Relaxed surfaces of Na2Ni3O7 (P-1)

Miller indices refer to the conventional cell with roughly a = 7.4 Å, b = 7.4 Å, c = 6.5 Å, alpha = 77.9°, beta = 121.4°, gamma = 120.0°. A slab's termination, or an adsorbate's site, needn't be the most stable one. Unless it was free, the lattice is the bulk crystal's, which may come from another functional.

A (-312) slab (20 Na, 30 Ni and 70 O atoms), relaxed in r2SCAN+U:
120
Lattice="8.0965 0 0 -2.3904 13.6966 0 0 0 25.7008" pbc="T T F"
O 6.474 5.852 7.323
Na 4.336 1.156 7.539
O 4.011 3.369 7.483
Na 2.833 6.982 7.524
O 2.176 1.616 7.741
O 4.096 11.43 7.745
O 0.3 7.475 7.834
O -2.073 13.348 7.844
O 2.289 9.324 8.026
Ni 0.518 1.395 8.31
Ni 2.496 3.358 8.268
Ni 6.587 7.225 8.261
Ni 2.371 11.12 8.326
Ni 4.319 13.097 8.316
Ni 0.496 9.173 8.387
O 0.616 10.973 8.409
Na 6.052 3.922 8.493
O 6.755 1.259 8.677
O 0.621 3.224 8.704
O 4.779 7.232 8.728
O -1.337 9.1 8.738
O 2.46 12.972 8.706
O 2.55 5.124 8.794
Na 4.557 9.549 8.859
Na -0.772 12.237 9.529
Na 0.868 6.424 9.742
O 2.763 3.049 10.037
O 2.843 10.954 10.042
O 0.779 1.125 10.111
O 6.778 6.967 10.075
O 0.626 8.752 10.115
O 4.572 12.894 10.109
O 4.824 4.98 10.202
Ni 0.922 2.933 10.543
Ni 3.034 4.83 10.522
Ni 4.977 6.785 10.49
Ni 2.731 12.689 10.545
Ni 7.067 1.018 10.559
Ni -1.137 8.798 10.566
O 7.234 2.802 10.811
O 5.287 0.838 11.034
O 3.171 6.624 10.977
O 5.115 8.612 10.987
O 1.167 4.688 11.065
O -1.135 10.536 11.108
O 0.988 12.648 11.073
Na 3.096 1.256 11.313
Na 2.511 9.09 11.272
Na 5.967 4.076 12.073
Na 5.262 11.871 12.057
O 7.352 0.503 12.29
O 1.451 2.608 12.274
O 3.325 4.511 12.376
O 5.274 6.492 12.392
O -0.861 8.46 12.367
O 3.028 12.368 12.357
O 1.114 10.397 12.575
Ni 1.492 4.332 12.847
Ni 5.384 8.297 12.843
Ni 1.238 12.197 12.838
Ni 5.608 0.507 12.854
Ni 3.471 6.339 12.863
Ni -0.674 10.239 12.858
O 3.595 8.139 13.125
O 3.775 0.329 13.324
O 1.682 6.168 13.343
O 5.571 10.076 13.334
O -0.565 12.043 13.309
O 5.648 2.231 13.427
O -0.252 4.336 13.411
Na 1.133 0.763 13.627
Na -0.553 6.665 13.644
Na 4.004 3.583 14.388
Na 2.199 9.446 14.429
O 5.933 0.152 14.636
O 3.722 5.888 14.628
O 5.844 8 14.592
O 1.813 4.001 14.667
O -0.405 9.924 14.714
O 1.539 11.912 14.724
O -0.134 2.037 14.889
Ni 0.033 3.821 15.142
Ni 5.847 9.738 15.134
Ni 4.066 0.009 15.179
Ni 6.178 1.906 15.157
Ni 1.978 5.847 15.156
Ni -0.267 11.751 15.211
O -0.114 13.556 15.498
O 6.321 3.714 15.59
O 0.138 5.642 15.592
O 4.083 9.784 15.586
O 6.028 11.569 15.626
O 4.337 1.79 15.663
O 1.867 7.582 15.659
Na 3.841 12.112 15.958
Na 5.482 6.298 16.172
Na 0.152 8.987 16.842
O 2.159 13.412 16.907
O 6.479 1.616 16.997
O 0.345 3.58 17.024
O 2.25 5.564 16.995
O 6.046 9.436 16.963
O -0.069 11.304 16.973
Na 1.048 0.918 17.208
O 4.094 7.563 17.292
Ni 4.214 9.362 17.314
Ni 4.604 1.481 17.433
Ni 6.582 3.444 17.391
Ni 0.391 5.439 17.385
Ni 2.339 7.416 17.375
Ni -1.877 11.311 17.439
O 2.421 9.212 17.675
O 6.783 5.188 17.857
O 4.41 11.061 17.867
O 4.924 3.223 17.96
O 0.613 7.106 17.956
O 3.089 1.471 18.218
Na 2.764 3.684 18.162
Na 1.876 11.554 18.177
O -1.764 12.684 18.377

A (20-1) slab (16 Na, 24 Ni and 56 O atoms), relaxed in r2SCAN+U:
96
Lattice="7.3426 0 0 1.2346 10.9427 0 0 0 27.338" pbc="T T F"
O 2.223 0.414 7.31
Na 2.945 8.441 7.499
Na 2.804 2.707 7.683
O 1.442 4.501 7.67
O 4.392 10.348 7.661
Ni 2.86 5.569 8.054
Ni 4.778 0.236 8.197
O 4.316 6.622 8.179
O 6.166 4.622 8.405
O 1.662 6.782 8.443
O 6.305 0.976 8.513
Ni 7.667 5.509 8.686
O 3.728 4.421 9.038
O 1.916 9.895 8.99
Ni 2.141 0.03 9.143
O 3.623 1.174 9.384
Ni 5.058 5.59 9.52
Na 6.482 2.893 9.815
O 6.637 6.579 9.823
O 6.516 10.046 9.762
Ni 6.868 0.021 9.976
O 1.06 1.058 10.227
O 0.759 4.632 10.193
Na 2.301 7.939 10.317
Na 2.517 3.176 10.616
O 3.916 10.109 10.712
O 4.117 6.596 10.77
Ni 4.223 0.194 10.935
Na 5.719 8.295 10.876
O 5.59 4.661 11.103
O 5.821 1.107 11.171
Ni 7.176 5.667 11.381
O 1.275 10.118 11.596
O 1.29 6.68 11.812
Ni 1.616 0.185 11.876
O 3.106 1.241 11.943
O 3.029 4.617 12.213
Ni 4.523 5.66 12.273
O 6.062 10.15 12.344
O 6.094 6.676 12.553
Ni 6.285 0.215 12.743
O 7.695 4.747 12.911
O 0.57 1.19 13.02
Ni 1.936 5.679 13.2
Na 1.572 8.483 13.263
O 3.474 6.698 13.444
O 3.178 10.18 13.396
Na 3.654 2.719 13.544
Na 4.922 8.744 13.794
O 5.398 1.284 13.942
O 5.102 4.766 13.894
Na 7.004 2.981 14.075
Ni 6.639 5.785 14.138
O 8.005 10.274 14.318
O 0.88 6.717 14.427
Ni 1.056 0.306 14.595
O 2.481 4.788 14.785
O 2.514 1.313 14.994
Ni 4.053 5.803 15.065
O 5.546 6.847 15.125
O 5.469 10.222 15.395
Ni 5.725 0.336 15.462
O 7.286 4.784 15.526
O 7.301 1.346 15.742
Ni 1.399 5.797 15.957
O 2.986 6.803 16.235
O 2.755 10.356 16.167
Ni 3.117 0.327 16.403
Na 2.857 3.169 16.462
O 4.659 1.354 16.626
O 4.458 4.868 16.568
Na 6.059 8.288 16.722
Na 6.274 3.524 17.021
O 7.816 6.831 17.145
O 7.515 10.406 17.111
Ni 0.473 0.499 17.362
O 1.938 4.885 17.515
Na 2.094 8.57 17.523
O 2.059 1.418 17.576
Ni 3.517 5.874 17.818
O 4.952 10.29 17.954
Ni 5.2 0.491 18.195
O 6.66 1.569 18.348
O 4.847 7.043 18.3
Ni 0.909 5.955 18.652
O 2.27 10.487 18.825
O 6.913 4.682 18.895
O 2.41 6.842 18.933
Ni 2.562 0.285 19.141
O 4.26 4.841 19.159
Ni 5.716 5.894 19.284
O 4.183 1.116 19.677
O 7.134 6.962 19.668
Na 5.772 8.756 19.655
Na 5.631 3.022 19.839
O 5.118 0.107 20.028

A (011) slab (12 Na, 18 Ni and 42 O atoms), relaxed in r2SCAN+U with the first 26 atoms held:
72
Lattice="7.3884 0 0 -0.4531 8.7233 0 0 0 26.4126" pbc="T T F"
Na 5.782 4.96 11.015
O 1.255 8.254 11.404
O 6.772 2.886 11.492
Na 2.246 6.18 11.88
Ni 5.322 1.911 12.013
O 4.263 3.481 12.01
O 6.156 0.289 12.051
O 3.685 1.075 12.59
Ni 2.662 2.634 12.554
O 1.599 4.158 12.589
Ni 0.047 3.312 13.147
O 6.37 4.908 13.192
O 1.16 1.873 13.274
Na 0.049 8.393 13.324
O 3.673 5.509 13.615
Na 4.33 7.713 13.565
O 5.852 2.475 13.697
Ni 4.786 4.07 13.742
O 3.233 3.225 14.3
Ni 2.171 4.749 14.335
O 1.148 6.307 14.299
O 6.065 7.094 14.838
O 0.569 3.902 14.879
Ni 6.899 5.471 14.876
Na 2.587 1.203 15.009
O 5.449 4.496 15.397
Na 6.844 0.229 7.33
O 6.01 4.986 7.385
O 2.647 6.428 7.562
O 1.82 3.956 8.06
Ni 1.202 5.537 8.125
O 0.055 7.125 8.054
O 6.794 4.724 8.509
O 4.813 7.85 8.576
Ni 5.878 6.31 8.7
Ni 3.25 7.026 9.167
O 2.178 8.629 9.174
Na 3.645 3.374 9.253
O 4.347 5.578 9.391
O 7.324 0.533 9.561
Na 0.585 2.669 9.629
O 1.648 6.223 9.749
Ni 0.598 7.819 9.739
O 4.79 1.35 10.303
Ni 5.362 8.524 10.323
O 6.428 7.005 10.359
O 2.332 2.127 10.842
Ni 3.161 0.5 10.87
O 3.772 7.68 10.887
O 3.105 7.871 15.514
Na 6.445 2.47 15.889
O 0.561 8.416 15.942
O 2.512 5.275 16.042
Ni 1.657 6.888 16.02
O 5.773 0.396 16.538
O 0.031 6.032 16.584
Ni 6.382 7.583 16.57
O 3.111 1.164 17.211
Na 4.315 4.704 17.243
Ni 3.751 8.316 17.164
O 4.855 6.867 17.312
Na 1.258 4.032 17.563
Ni 1.576 0.32 17.745
O 2.186 7.477 17.722
O 0.591 1.816 17.903
Ni 6.392 1.069 18.205
O 5.518 2.65 18.17
O 6.93 8.201 18.323
Ni 3.889 2.03 18.597
O 3.119 3.51 18.795
O 4.773 0.343 18.852
Na 5.302 7.149 19.489

A (30-2) slab (24 Na, 36 Ni and 84 O atoms), relaxed in r2SCAN+U:
144
Lattice="7.3426 0 0 3.687 16.8516 0 0 0 29.8197" pbc="T T F"
O 10.505 14.785 7.383
Ni 4.662 15.696 7.62
O 6.204 16.583 7.648
O 7.95 14.737 8.446
O 7.249 0.042 8.498
Na 2.612 1.931 8.532
Ni 9.435 15.734 8.465
O 4.218 3.557 8.561
Na 5.97 2.248 9.218
O 5.253 14.984 9.22
O 4.67 0.142 9.34
Ni 6.838 15.951 9.26
O 1.88 3.857 9.536
Ni 3.539 4.707 9.623
O 5.017 5.794 9.732
Na 8.573 12.883 9.96
O 2.074 0.371 10.249
O 9.991 15.187 10.158
Ni 4.186 16.254 10.204
O 2.425 6.034 10.511
Na 5.023 8.024 10.544
O 6.73 3.948 10.563
Ni 8.262 4.926 10.559
O 6.67 9.65 10.616
Na 4.674 13.373 10.676
O 6.728 0.624 10.942
O 2.987 11.928 10.942
O 7.356 15.387 10.99
Ni 8.926 16.425 11.089
O 4.024 4.243 11.303
Ni 5.63 5.193 11.337
Na 8.455 8.341 11.269
O 7.162 6.227 11.399
O 4.404 9.878 11.722
Ni 6.002 10.771 11.716
O 7.448 11.948 11.777
O 4.817 15.545 11.751
O 4.205 0.777 12.021
Ni 6.272 16.627 11.953
Na 7.316 2.324 12.239
O 1.435 4.455 12.239
Ni 2.974 5.526 12.253
O 4.559 6.478 12.312
Ni 3.349 11.145 12.479
O 9.177 10.108 12.596
O 4.94 12.142 12.597
Na 3.365 2.719 12.785
O 9.288 15.784 12.751
O 1.724 1.058 12.922
Na 7.72 14.061 12.863
O 1.86 6.755 12.991
O 6.147 4.649 13.089
Ni 7.716 5.7 13.16
O 6.52 10.353 13.391
Ni 8.095 11.335 13.397
Na 3.671 14.456 13.435
O 9.617 12.388 13.479
O 6.788 16.036 13.645
Ni 4.722 0.205 13.734
O 3.597 4.816 13.823
O 6.169 1.292 13.917
Ni 5.054 5.888 14.015
O 6.68 6.901 14.095
Na 2.457 8.495 14.247
O 3.897 10.572 14.3
Ni 5.435 11.622 14.332
O 7.021 12.6 14.405
Ni 2.059 0.406 14.609
O 3.638 1.438 14.692
O 4.255 16.217 14.735
O 8.086 5.063 14.829
Na 5.718 8.841 14.78
Na 6.53 3.375 15.04
O 4.162 7.154 14.991
O 8.609 10.779 15.128
O 4.337 12.851 15.085
Ni 2.846 11.811 15.211
O 8.913 16.468 15.414
Ni 6.813 0.595 15.488
O 1.008 1.645 15.52
Na 2.448 3.721 15.573
O 5.568 5.316 15.725
Ni 7.194 6.328 15.805
O 6.078 10.924 15.902
O 8.651 7.401 15.997
Ni 7.525 12.012 16.085
O 9.147 13.033 16.175
O 6.317 16.681 16.341
Ni 4.152 0.881 16.423
O 5.727 1.864 16.428
Na 4.921 14.613 16.385
Ni 4.531 6.516 16.659
O 6.1 7.568 16.731
O 3.045 5.462 16.829
O 3.181 11.159 16.897
Na 8.882 9.498 17.035
Na 8.215 15.007 16.957
O 6.647 13.285 17.069
O 7.308 0.075 17.223
O 3.07 2.109 17.224
Ni 1.556 1.072 17.341
O 7.689 5.739 17.508
Ni 1.931 6.691 17.567
O 3.47 7.761 17.581
Na 4.932 9.893 17.58
O 8.042 11.439 17.798
Ni 9.662 12.442 17.867
O 4.799 0.269 18.043
Ni 6.245 1.446 18.104
O 7.844 2.339 18.097
O 3.775 13.524 18.068
O 5.086 5.99 18.421
Ni 6.617 7.024 18.483
O 8.224 7.974 18.516
Na 3.793 3.876 18.551
Ni 7.008 12.643 18.731
O 8.579 13.682 18.83
O 1.918 0.289 18.878
O 5.52 11.593 18.878
Na 3.918 15.696 19.143
O 5.578 2.567 19.203
Na 7.225 4.193 19.275
O 2.48 6.183 19.309
Ni 3.986 7.291 19.26
O 5.517 8.269 19.257
O 2.831 11.846 19.57
Ni 4.406 12.815 19.616
O 5.944 13.881 19.661
Na 7.362 16.185 19.86
O 7.231 6.422 20.087
Ni 8.709 7.51 20.197
O 3.025 8.359 20.284
O 7.578 12.075 20.48
Na 6.278 9.969 20.602
Ni 9.096 13.118 20.56
O 3.339 14.085 20.6
O 8.03 8.66 21.259
Na 2.293 10.286 21.287
O 4.999 12.175 21.321
Ni 6.499 13.335 21.354
O 7.985 14.332 21.374
O 9.731 12.485 22.172
Ni 3.93 13.373 22.199
O 5.429 14.283 22.437

A (-313) slab (24 Na, 36 Ni and 84 O atoms), relaxed in r2SCAN+U:
144
Lattice="6.9032 0 0 -3.3373 19.1565 0 0 0 27.0734" pbc="T T F"
Na 3.298 2.475 7.379
O 4.604 6.459 7.503
O 1.164 1.792 7.601
O 5.07 3.844 7.805
O 0.602 4.342 7.752
O 4.002 9.164 7.837
O 5.48 1.225 7.856
Ni -0.28 2.67 7.866
Ni -0.837 5.413 7.857
O 0.006 7.036 7.884
Ni 5.301 7.973 7.922
Na 2.393 6.267 8.134
Na 1.948 0.203 9.121
Na 0.845 8.945 9.149
O 1.954 13.233 9.477
O 3.726 16.36 9.534
O 5.897 5.289 9.626
O -1.427 8.524 9.558
Ni 3.87 9.396 9.647
Ni 5.309 1.06 9.658
O 3.816 2.232 9.702
O 6.293 2.646 9.654
Ni 4.797 3.837 9.669
O 2.35 10.525 9.728
O 4.783 11.032 9.666
Ni 2.821 14.761 9.746
O 1.337 15.928 9.735
O 0.923 18.686 9.708
O 3.276 4.84 9.779
O 2.81 7.867 9.762
Ni 3.349 12.119 9.805
O 4.281 13.675 9.819
Ni 2.388 17.492 9.763
O 3.359 19.013 9.769
Na 1.038 4.2 9.989
Na -0.225 12.824 10.017
Na -0.63 7 11.117
Na -1.876 15.533 11.161
O 2.63 0.662 11.459
O 4.631 3.808 11.509
O 3.645 9.301 11.542
O 2.703 14.944 11.52
O 5.056 1.049 11.58
Ni 3.588 2.196 11.588
Ni 3.197 4.988 11.608
O 1.71 6.1 11.639
Ni 2.703 7.706 11.57
O 1.175 8.826 11.624
Ni 2.132 10.453 11.596
O 3.216 11.914 11.568
Ni 1.152 15.873 11.593
O 2.151 17.495 11.554
Ni 0.671 18.658 11.6
O 2.155 3.364 11.706
O 4.122 6.552 11.711
O 0.599 11.436 11.725
O 0.081 14.413 11.699
O -0.332 17.085 11.662
Na -1.637 10.809 11.914
Na 0.52 0.297 12.051
Na 3.592 13.531 13.097
Na 5.746 3.027 13.249
O 3.52 2.316 13.413
O 0.061 7.208 13.401
O 1.978 10.408 13.442
O 0.633 18.454 13.417
Ni 2.003 3.311 13.549
O 3.001 4.934 13.498
O 2.468 7.672 13.496
Ni 0.967 8.777 13.522
Ni 0.003 14.25 13.522
O 0.976 15.829 13.453
Ni -0.511 17.023 13.524
O 0.516 4.506 13.62
Ni 1.489 6.085 13.552
O -0.486 9.927 13.632
Ni 0.525 11.557 13.552
O -0.976 12.663 13.578
O -1.509 15.401 13.575
O 0.859 1.88 13.656
O 1.431 13.127 13.672
O -2.028 18.019 13.66
Na 2.65 17.308 13.824
Na 4.803 6.803 13.976
Na 4.309 0.881 15.022
Na 3.129 9.526 15.16
O 0.893 8.899 15.349
O 1.824 3.25 15.412
O 1.412 5.922 15.374
O 0.317 11.509 15.449
O 4.273 13.783 15.363
O -0.218 14.234 15.434
O -0.662 16.971 15.367
O 6.677 0.129 15.494
Ni 0.821 1.677 15.473
O 6.244 2.84 15.52
Ni 0.34 4.461 15.481
O 5.179 8.421 15.506
Ni -0.64 9.882 15.478
O 4.751 11.034 15.532
Ni -1.211 12.629 15.503
Ni -1.705 15.347 15.466
Ni -2.096 18.138 15.486
O 2.199 0.516 15.614
O 5.693 5.391 15.553
O 3.764 16.526 15.565
Na 3.369 4.801 15.912
Na 2.122 13.335 15.957
Na 1.717 7.51 17.057
Na 0.454 16.134 17.084
O 5.036 1.322 17.304
Ni 6.007 2.843 17.311
O 0.155 4.406 17.339
Ni 5.574 5.574 17.328
O 4.114 6.659 17.255
Ni 5.046 8.216 17.268
O -0.857 9.809 17.345
O -1.318 12.467 17.312
O -1.784 15.495 17.294
Ni 6.424 0.118 17.415
O 0.569 1.649 17.366
O 3.612 9.303 17.407
Ni 4.525 10.939 17.426
O 2.498 15.046 17.447
Ni 3.599 16.497 17.404
O 2.102 17.689 17.42
O -2.324 18.103 17.371
O 4.67 3.975 17.539
O 2.919 11.81 17.515
O -0.462 7.102 17.596
Na 0.648 11.39 17.925
Na 2.882 0.975 17.952
Na -0.901 14.067 18.939
O 4.393 11.171 19.236
Ni 3.095 12.361 19.151
O 1.487 13.298 19.189
Ni 2.33 14.921 19.217
Ni 1.772 17.664 19.207
O 2.916 19.11 19.218
O 0.891 15.993 19.322
O 3.325 16.49 19.268
O 0.329 18.543 19.472
O 3.791 13.876 19.57
Na -1.806 17.86 19.694

A (-131) slab (20 Na, 30 Ni and 70 O atoms), relaxed in r2SCAN+U with the first 48 atoms held:
120
Lattice="6.9032 0 0 -2.9497 16.2982 0 0 0 27.0197" pbc="T T F"
O 3.989 2.663 11.22
O -0.503 13.025 11.296
Na 0.695 1.074 11.357
Na 2.871 4.585 11.478
O 1.12 8.932 11.539
O -0.423 2.996 11.615
Ni 3.83 0.885 11.719
O -1.797 15.135 11.874
O 3.529 8.98 11.985
O 5.107 4.938 12.09
Ni 0.914 7.096 12.085
Na -1.247 9.657 12.156
O 0.692 15.389 12.226
Ni -1.994 13.322 12.376
O 0.865 5.311 12.457
Ni 5.025 3.231 12.747
O 2.166 11.242 12.666
O 2.339 1.164 12.896
Na 4.278 6.896 12.966
Ni 2.117 9.457 13.038
O -2.076 11.615 13.033
O -0.498 7.573 13.137
O 4.828 1.418 13.249
Ni -0.799 15.668 13.403
O 3.454 13.557 13.508
O 1.911 7.621 13.584
Na 0.16 11.968 13.644
O 3.534 3.527 13.826
Na 2.336 15.478 13.766
O -0.958 13.889 13.903
Ni 3.295 11.779 14.007
O 0.618 9.731 14.161
O 5.944 3.575 14.273
Ni 3.328 1.691 14.372
Na 1.168 4.252 14.444
O -2.331 15.832 14.377
O 3.106 9.984 14.514
Ni 0.421 7.918 14.664
O 0.33 16.205 14.745
O 4.581 5.838 14.953
Ni -2.413 14.124 15.034
O 1.804 12.058 15.184
Na -0.21 1.491 15.254
Ni 4.532 4.053 15.326
O 0.339 6.21 15.321
O 1.917 2.169 15.425
O 4.293 12.311 15.537
Ni 1.616 10.263 15.691
O 1.479 3.373 7.417
Na 3.637 3.981 7.634
O 0.18 5.687 8.084
O 2.699 5.961 8.14
Ni 3.153 7.651 8.139
Na 2.215 1.357 8.438
O 4.365 12.149 8.392
Ni 0.293 3.886 8.533
O 4.391 2.138 8.639
Na 0.544 10.225 8.706
O 1.595 8.097 8.862
O 0.375 12.921 8.948
O 0.084 2.156 9.126
Ni 4.131 10.551 9.063
O 4.115 8.697 9.26
Ni 1.326 6.269 9.371
O -1.54 14.498 9.42
O 0.943 14.054 9.501
O 5.625 4.209 9.596
Na 4.798 6.346 9.747
Ni -1.458 12.718 9.747
Na 3.147 14.997 9.735
O 2.538 10.413 9.799
O -1.25 10.854 9.902
Ni 5.428 2.394 10.038
O 1.206 4.521 9.956
O 2.726 0.332 10.353
Ni 2.581 8.691 10.439
O -0.079 6.581 10.604
O 5.342 0.673 10.704
Ni -0.368 14.856 10.734
Na 1.836 12.32 10.807
O 2.45 6.841 10.884
O 3.992 12.888 10.862
Ni -0.277 4.756 11.12
O -1.062 8.159 15.765
O 4.321 2.227 15.866
Na 2.542 6.516 16.059
O 2.996 14.373 16.057
O 1.462 8.479 16.158
Ni 5.717 6.354 16.28
Na 4.616 10.052 16.4
O -1.49 14.599 16.529
O 3.108 4.282 16.567
O 0.099 10.454 16.727
Ni 2.85 12.601 16.676
O 5.633 4.592 16.786
Ni 2.787 2.501 16.935
Na 0.558 15.508 16.85
O 2.636 10.832 17.105
Ni -0.022 8.736 17.232
O 6.644 0.329 17.441
O 4.241 6.565 17.491
Na -0.668 12.551 17.604
Ni 3.949 14.787 17.618
O -0.094 6.927 17.76
O 1.524 13.477 17.843
O 4.027 13.006 17.968
O 1.293 2.613 18.062
Ni 4.274 4.768 18.156
Ni 1.221 0.75 18.339
O 3.029 1.059 18.266
O -1.363 8.934 18.416
O 2.118 14.543 18.443
Na 0.452 4.679 18.591
Ni 5.348 7.209 18.806
O 4.65 3.143 18.925
O -1.875 15.385 18.94
Na 5.183 0.938 19.009
Ni 2.905 2.846 19.05
O 2.779 4.614 19.227
O 5.288 5.565 19.439

A (010) slab (16 Na, 24 Ni and 56 O atoms), relaxed in r2SCAN+U with the first 32 atoms held:
96
Lattice="6.9032 0 0 2.0736 11.7374 0 0 0 27.5265" pbc="T T F"
Ni 6.64 0.947 11.753
Ni 4.225 6.815 11.753
Na 2.871 0.631 12.013
O 6.828 2.797 11.985
Na 7.36 6.5 12.013
O 4.413 8.666 11.985
O 2.413 2.893 12.409
O 6.902 8.762 12.409
O 5.107 0.718 12.714
Ni 2.61 4.759 12.653
O 2.692 6.587 12.714
Ni 7.099 10.627 12.653
O 0.865 0.918 13.197
O 5.353 6.787 13.197
Ni 0.914 2.707 13.55
Ni 5.402 8.576 13.55
O 1.12 4.611 13.763
O 5.608 10.48 13.763
O 3.529 4.481 14.193
O 8.017 10.35 14.193
Na 4.278 2.18 14.284
Na 1.863 8.048 14.284
Na 5.656 5.038 14.615
Na 3.241 10.907 14.615
O 6.405 2.737 14.706
O 3.99 8.605 14.706
O 1.911 2.606 15.136
O 6.4 8.475 15.136
Ni 2.117 4.51 15.349
Ni 6.606 10.379 15.349
O 4.581 0.43 15.702
O 2.166 6.299 15.702
O 5.94 6.964 7.746
Na 6.739 9.043 7.692
O 1.498 1.162 7.781
O 3.14 6.654 7.766
O 2.549 5.541 8.133
Na 4.246 10.769 8.237
Na 3.644 1.648 8.334
Na 7.003 5.056 8.297
O 6.472 11.227 8.415
O 2.13 11.098 8.895
Ni 0.332 1.178 9.032
Ni 4.726 6.974 9.023
O 4.746 5.143 9.09
O 7.266 3.031 9.284
O 4.789 8.848 9.257
O 2.965 3.231 9.782
O 7.406 9.123 9.791
Ni 3.142 5.058 9.922
Ni 7.496 10.965 9.862
O 5.658 1.074 10.132
O 3.247 6.878 10.201
Na 2.71 9.128 10.403
Na 5.242 3.327 10.489
O 1.237 1.155 10.594
O 5.739 7.037 10.563
Ni 1.434 3.013 10.772
Ni 5.892 8.878 10.769
O 1.584 4.836 10.994
O 6.044 10.703 11.048
O 8.55 10.853 11.527
O 4.075 4.959 11.572
O 0.335 0.646 16.179
Ni 7.331 2.472 16.238
O 4.824 6.506 16.159
Ni 4.903 8.334 16.225
O 7.521 4.331 16.493
O 5.1 10.195 16.483
O 3.127 4.439 16.92
Na 7.026 6.58 16.886
Na 2.521 0.641 17.002
O 7.595 10.294 16.97
Ni 5.714 0.412 17.139
Ni 3.294 6.276 17.115
O 3.409 8.117 17.325
O 5.828 2.258 17.361
O 1.549 2.434 17.822
O 5.91 8.261 17.846
Ni 1.625 4.238 18.113
Ni 6.021 10.061 18.12
O 1.786 6.088 18.281
O 4.248 0.179 18.399
Na 4.763 3.98 18.49
O 4.356 6.199 18.715
Na 2.105 9.453 18.704
O 6.79 0.446 18.811
Ni 6.91 2.228 18.895
Ni 4.409 8.059 18.924
O 7.018 3.977 19.131
O 4.472 9.836 19.059
O 2.702 4.262 19.618
Ni 7.46 11.557 19.708
Ni 2.86 6.022 19.777
O 6.895 9.922 19.754
O 3.066 7.766 20.089
